Relaxed structures from a DFT study of an O vacancy in amorphous In-Zn oxide (In:Zn = 1:2)

They can include metastable forms and reference structures, such as a clean host or a free molecule. Learned potentials proposed many of the starting structures, and made any amorphous part.

A periodic cell (In24O83Zn48), relaxed in r2SCAN:
155
Lattice="12.4766 0 0 0 12.4766 0 0 0 12.4766" pbc="T T T"
O 9.536 9.107 0.125
O 8.688 0.559 0.187
O 2.718 9.814 0.247
O 11.222 11.434 0.177
In 0.786 10.606 0.533
In 6.569 12.455 0.588
O 11.979 6.436 0.717
In 7.336 9.188 0.802
O 9.257 6.476 0.945
O 11.852 2.083 0.967
Zn 9.209 2.286 1.14
Zn 10.555 5.102 1.103
O 5.208 9.276 1.268
O 4.493 12.213 1.339
In 7.385 5.684 1.387
Zn 10.732 7.973 1.371
O 4.421 3.04 1.636
In 9.666 11.642 1.554
In 3.509 5.029 1.681
O 2.844 7.04 1.716
O 0.056 8.988 1.653
Zn 3.727 10.478 1.825
In 0.453 3.681 1.923
O 5.422 5.849 1.937
Zn 0.873 7.184 1.92
O 8.078 3.744 2.041
O 7.764 10.903 1.982
O 0.911 11.804 2.403
O 6.693 1.088 2.56
O 9.848 1.091 2.606
Zn 6.212 3.009 2.554
In 4.955 7.74 2.629
O 7.19 8.08 2.773
O 11.117 4.494 2.862
In 11.921 0.709 3.004
Zn 3.104 2.367 3.117
Zn 5.202 0.051 3.264
O 1.067 2.188 3.286
O 10.738 11.093 3.343
O 10.646 7.898 3.356
Zn 11.976 9.566 3.458
Zn 9.209 4.028 3.643
O 3.164 9.968 3.622
Zn 7.214 9.97 3.648
Zn 8.196 1.062 3.747
O 3.099 4.298 3.683
O 0.899 6.866 3.848
Zn 8.775 7.593 3.879
Zn 2.1 11.697 3.913
O 3.549 0.714 4.029
O 6.224 3.983 4.181
In 11.36 6.173 4.443
O 4.216 7.011 4.393
Zn 2.185 8.346 4.45
O 5.906 11.073 4.482
Zn 4.769 5.053 4.583
Zn 1.749 5.292 4.589
O 9.18 5.769 4.617
O 8.72 2.653 4.913
Zn 9.622 10.832 4.923
O 8.47 9.231 4.964
Zn 0.657 2.602 5.145
O 0.587 9.481 5.107
O 11.733 1.14 5.171
Zn 4.388 10.177 5.236
O 0.019 4.467 5.337
O 8.478 12.378 5.307
Zn 6.814 2.975 5.67
Zn 9.878 1.37 5.763
O 1.748 12.042 5.871
In 3.747 0.945 6.149
O 5.801 1.395 6.058
O 3.301 8.916 6.239
O 2.282 2.55 6.277
O 2.327 5.984 6.296
Zn 12.26 12.131 6.345
Zn 8.549 5.277 6.391
Zn 4.263 6.919 6.375
O 11.415 7.112 6.438
Zn 11.551 9.036 6.399
O 10.805 10.824 6.548
In 6.666 12.022 6.512
O 4.728 4.94 6.655
Zn 7.684 8.746 6.651
O 4.518 11.483 6.801
In 1.813 10.238 6.948
Zn 2.95 4.248 7.033
Zn 11.796 4.228 7.092
O 5.885 7.924 7.194
O 7.38 3.946 7.298
In 0.974 7 7.404
O 8.566 7.051 7.379
O 7.852 10.523 7.515
O 9.984 4.467 7.595
O 9.772 1.106 7.697
Zn 1.46 1.46 7.803
O 0.428 8.949 7.931
Zn 9.536 11.558 7.876
Zn 8.857 2.882 8.067
O 0.068 2.784 8.206
Zn 4.305 8.745 8.165
Zn 5.701 4.347 8.258
O 0.261 12.447 8.33
O 3.288 1.077 8.363
In 10.304 6.442 8.505
O 12.338 5.686 8.58
O 2.805 7.553 8.569
Zn 11.361 1.325 8.803
In 7.017 7.084 8.841
O 6.421 12.377 8.835
O 2.46 10.527 8.95
O 2.685 4.325 9.031
In 4.298 11.733 8.954
Zn 0.776 4.154 9.382
O 5.259 9.797 9.425
O 5.459 5.923 9.546
Zn 3.483 2.562 9.575
O 5.364 3.069 9.694
Zn 1.407 8.806 9.728
In 7.291 10.523 9.659
Zn 6.472 1.469 9.883
O 8.361 2.262 9.879
O 8.571 5.755 9.948
O 8.034 8.568 9.89
O 9.405 11.344 9.903
Zn 1.108 11.6 9.939
In 3.297 6.176 10.045
O 10.825 7.492 10.355
O 11.111 1.413 10.694
Zn 9.271 0.696 10.821
O 0.212 9.991 10.817
In 8.144 3.988 10.963
O 1.565 7.221 10.957
In 10.647 10.025 11.036
O 4.226 11.826 11.01
O 0.297 4.366 11.22
Zn 12.306 6.46 11.266
O 4.266 7.747 11.327
In 8.962 7.32 11.39
O 3.032 2.271 11.501
In 4.653 9.845 11.536
Zn 11.409 3.085 11.622
Zn 5.607 6.349 11.561
O 6.246 1.591 11.827
O 6.728 10.645 11.792
O 1.381 12.329 11.765
O 3.604 4.963 11.918
In 4.961 3.184 11.985
Zn 1.943 3.784 12.12
O 6.562 4.63 12.108
Zn 3.246 0.412 12.235
Zn 12.181 0.658 12.177
O 9.749 3.75 12.309
O 7.055 7.338 12.352
Zn 2.662 7.862 12.46

A periodic cell (In24O83Zn48), relaxed in HSE06:
155
Lattice="12.4766 0 0 0 12.4766 0 0 0 12.4766" pbc="T T T"
O 9.546 9.095 0.08
O 8.675 0.572 0.201
O 11.208 11.462 0.23
O 2.703 9.805 0.253
In 0.785 10.613 0.554
In 6.56 12.443 0.593
O 11.996 6.434 0.724
In 7.335 9.175 0.782
O 9.261 6.475 0.898
O 11.862 2.109 0.969
Zn 9.203 2.303 1.14
Zn 10.557 5.112 1.106
In 7.407 5.677 1.335
Zn 10.74 7.962 1.346
O 5.208 9.243 1.276
O 4.504 12.185 1.35
O 4.423 3.048 1.623
In 9.642 11.684 1.588
In 3.529 5.028 1.677
O 2.845 7.02 1.715
O 0.052 9 1.651
Zn 3.734 10.446 1.823
In 0.46 3.689 1.934
O 5.447 5.846 1.864
Zn 0.877 7.19 1.931
O 8.086 3.764 2.04
O 7.765 10.886 1.956
O 0.877 11.823 2.418
Zn 6.219 2.998 2.533
O 6.7 1.074 2.56
O 9.857 1.116 2.614
In 5.004 7.702 2.624
O 7.217 8.079 2.741
O 11.128 4.509 2.86
In 11.913 0.73 3.016
Zn 3.104 2.386 3.127
Zn 5.2 0.046 3.268
O 1.059 2.193 3.286
O 10.646 7.884 3.338
Zn 11.918 9.582 3.438
O 10.688 11.107 3.354
O 3.13 10.005 3.624
Zn 7.207 9.96 3.629
Zn 9.206 4.037 3.654
O 3.105 4.319 3.67
Zn 8.195 1.077 3.76
O 0.901 6.914 3.868
Zn 8.781 7.596 3.879
Zn 2.087 11.733 3.921
O 3.554 0.73 4.042
O 6.218 3.919 4.181
In 11.364 6.182 4.444
O 4.389 6.971 4.401
Zn 2.077 8.461 4.451
O 5.898 11.053 4.483
Zn 4.803 5.026 4.599
Zn 1.765 5.331 4.575
O 9.193 5.773 4.625
O 8.732 2.653 4.922
O 8.449 9.227 4.963
Zn 9.597 10.833 4.953
Zn 0.669 2.607 5.145
O 0.516 9.565 5.103
O 11.739 1.131 5.174
Zn 4.367 10.17 5.229
O 0.03 4.476 5.317
O 8.459 12.384 5.32
Zn 6.816 2.95 5.686
Zn 9.881 1.361 5.773
O 1.75 12.037 5.899
O 5.798 1.369 6.083
In 3.753 0.937 6.159
O 3.25 8.902 6.198
O 2.298 2.538 6.275
O 2.341 5.984 6.288
Zn 12.25 12.104 6.338
Zn 8.555 5.28 6.399
Zn 4.267 6.918 6.361
O 11.431 7.116 6.43
Zn 11.555 9.044 6.42
In 6.647 12.002 6.51
O 10.777 10.823 6.575
O 4.733 4.926 6.663
Zn 7.686 8.747 6.663
O 4.504 11.467 6.807
Zn 2.954 4.249 7.034
In 1.837 10.249 6.977
Zn 11.812 4.231 7.077
O 5.883 7.928 7.217
O 7.383 3.943 7.296
In 0.996 6.999 7.389
O 8.574 7.049 7.387
O 7.833 10.535 7.521
O 9.996 4.464 7.595
O 9.779 1.119 7.709
Zn 1.464 1.435 7.786
O 0.457 8.94 7.916
Zn 9.512 11.578 7.889
Zn 8.856 2.887 8.072
O 0.082 2.776 8.188
Zn 4.315 8.719 8.2
Zn 5.706 4.353 8.266
O 0.26 12.437 8.334
O 3.289 1.065 8.366
O 12.367 5.667 8.521
In 10.32 6.415 8.487
O 2.818 7.534 8.559
Zn 11.38 1.329 8.807
In 7.027 7.082 8.843
O 6.404 12.367 8.852
O 2.697 4.324 9.036
O 2.456 10.518 8.968
In 4.295 11.728 8.961
Zn 0.785 4.153 9.362
O 5.251 9.805 9.436
O 5.463 5.938 9.545
Zn 3.492 2.558 9.575
O 5.364 3.07 9.7
Zn 1.366 8.8 9.739
In 7.272 10.52 9.662
Zn 6.467 1.47 9.891
O 8.35 2.281 9.889
O 8.538 5.756 9.931
O 8.034 8.578 9.867
O 9.372 11.373 9.923
In 3.303 6.176 10.041
Zn 1.098 11.59 9.951
O 10.833 7.357 10.327
O 11.116 1.408 10.702
Zn 9.262 0.734 10.835
O 0.157 10.002 10.824
O 1.572 7.221 10.948
In 8.16 4.01 10.951
O 4.198 11.797 11.008
In 10.619 10.145 11.092
O 0.311 4.344 11.203
Zn 12.324 6.426 11.274
In 8.981 7.33 11.347
O 4.27 7.753 11.317
O 3.045 2.265 11.501
In 4.645 9.84 11.538
Zn 11.412 3.086 11.63
Zn 5.609 6.346 11.563
O 6.205 1.558 11.833
O 6.712 10.634 11.796
O 1.369 12.315 11.786
O 3.616 4.963 11.912
In 4.966 3.181 11.98
Zn 1.958 3.782 12.11
O 6.575 4.607 12.091
Zn 3.248 0.406 12.229
Zn 12.183 0.67 12.201
O 9.748 3.755 12.298
O 7.078 7.34 12.315
Zn 2.68 7.851 12.46
